Relaxed crystal structures

La2CrO6 (C2/c), relaxed in r2SCAN:
{"group": "C2/c", "cell": {"a": 14.445, "b": 4.402, "c": 8.447, "beta": 107.29}, "sites": [["La", "8f", 0.1697, 0.4922, 0.0847], ["Cr", "4e", 0, 0.0418, 0.25], ["O", "8f", 0.2436, -0.0209, 0.122], ["O", "8f", 0.9986, 0.2632, 0.0926], ["O", "8f", 0.0977, 0.8328, 0.2975]]}

Y2CrO6 (C2/c), relaxed in r2SCAN:
{"group": "C2/c", "cell": {"a": 13.301, "b": 4.316, "c": 8.108, "beta": 108.49}, "sites": [["Y", "8f", 0.175, 0.4885, 0.0861], ["Cr", "4e", 0, 0.0429, 0.25], ["O", "8f", 0.2407, 0.9699, 0.1216], ["O", "8f", 1.0007, 0.2702, 0.0874], ["O", "8f", 0.1051, 0.8264, 0.3062]]}

Lu2CrO6 (C2/c), relaxed in r2SCAN:
{"group": "C2/c", "cell": {"a": 12.848, "b": 4.31, "c": 8.061, "beta": 109.5}, "sites": [["Lu", "8f", 0.1776, 0.4853, 0.0859], ["Cr", "4e", 0, 0.0494, 0.25], ["O", "8f", 0.2412, 0.9615, 0.1236], ["O", "8f", 0.0024, 0.2758, 0.0867], ["O", "8f", 0.1089, 0.8318, 0.3128]]}

Lu2CrO6 (C2/c), relaxed in r2SCAN:
{"group": "C2/c", "cell": {"a": 16.37, "b": 10.914, "c": 5.243, "beta": 111.84}, "sites": [["Lu", "4e", 0, 0.1039, 0.25], ["Lu", "4e", 0, 0.6425, 0.25], ["Lu", "8f", 0.1641, 0.1179, 0.8767], ["Cr", "8f", 0.1626, 0.373, 0.4378], ["O", "8f", 0.117, 0.2851, 0.1651], ["O", "8f", 0.0595, 0.2241, 0.5977], ["O", "8f", 0.0861, 0.4669, 0.46], ["O", "8f", 0.2179, 0.3041, 0.7376], ["O", "8f", 0.2407, 0.4478, 0.3759], ["O", "8f", 0.0943, 0.0253, 0.087]]}

Lu2CrO6 (P212121), relaxed in r2SCAN:
{"group": "P2_12_12_1", "cell": {"a": 5.099, "b": 8.741, "c": 9.478}, "sites": [["Lu", "4a", 0.0312, 0.0957, 0.4622], ["Lu", "4a", 0.0447, 0.2261, 0.8838], ["Cr", "4a", 0.0554, 0.4783, 0.3434], ["O", "4a", 0.0649, 0.8444, 0.0234], ["O", "4a", 0.1717, 0.9436, 0.2823], ["O", "4a", 0.1835, 0.6404, 0.8149], ["O", "4a", 0.1726, 0.6354, 0.2469], ["O", "4a", 0.2458, 0.1087, 0.061], ["O", "4a", 0.2401, 0.5827, 0.4988]]}

Lu2CrO6 (I-42m), relaxed in r2SCAN:
{"group": "I-42m", "cell": {"a": 3.983, "c": 14.538}, "sites": [["Lu", "4e", 0, 0, 0.318], ["Cr", "2a", 0, 0, 0], ["O", "4d", 0, 0.5, 0.25], ["O", "8i", 0.2326, 0.2326, 0.0675]]}

Yb2CrO6 (C2/c), relaxed in r2SCAN:
{"group": "C2/c", "cell": {"a": 13.008, "b": 4.29, "c": 8.058, "beta": 109.2}, "sites": [["Yb", "8f", 0.1764, 0.4827, 0.0854], ["Cr", "4e", 0, 0.0432, 0.25], ["O", "8f", 0.2393, 0.9628, 0.1214], ["O", "8f", 0.0015, 0.2718, 0.0868], ["O", "8f", 0.1077, 0.8243, 0.31]]}

Sc2CrO6 (I-42m), relaxed in r2SCAN:
{"group": "I-42m", "cell": {"a": 3.841, "c": 14.047}, "sites": [["Sc", "4e", 0, 0, 0.3147], ["Cr", "2a", 0, 0, 0], ["O", "4d", 0, 0.5, 0.25], ["O", "8i", 0.2401, 0.2401, 0.0704]]}

Lu2CrO6 (Pc), relaxed in r2SCAN:
{"group": "Pc", "cell": {"a": 7.546, "b": 5.532, "c": 5.527, "beta": 106.09}, "sites": [["Lu", "2a", 0, 0.2279, 0], ["Lu", "2a", 0.2834, 0.2702, 0.6082], ["Cr", "2a", 0.6395, 0.2816, 0.2848], ["O", "2a", 0.1214, 0.4935, 0.2941], ["O", "2a", 0.1617, 0.0036, 0.8048], ["O", "2a", 0.4614, 0.338, 0.0363], ["O", "2a", 0.5435, 0.1788, 0.4943], ["O", "2a", 0.7468, 0.4671, 0.8873], ["O", "2a", 0.8056, 0.0945, 0.257]]}
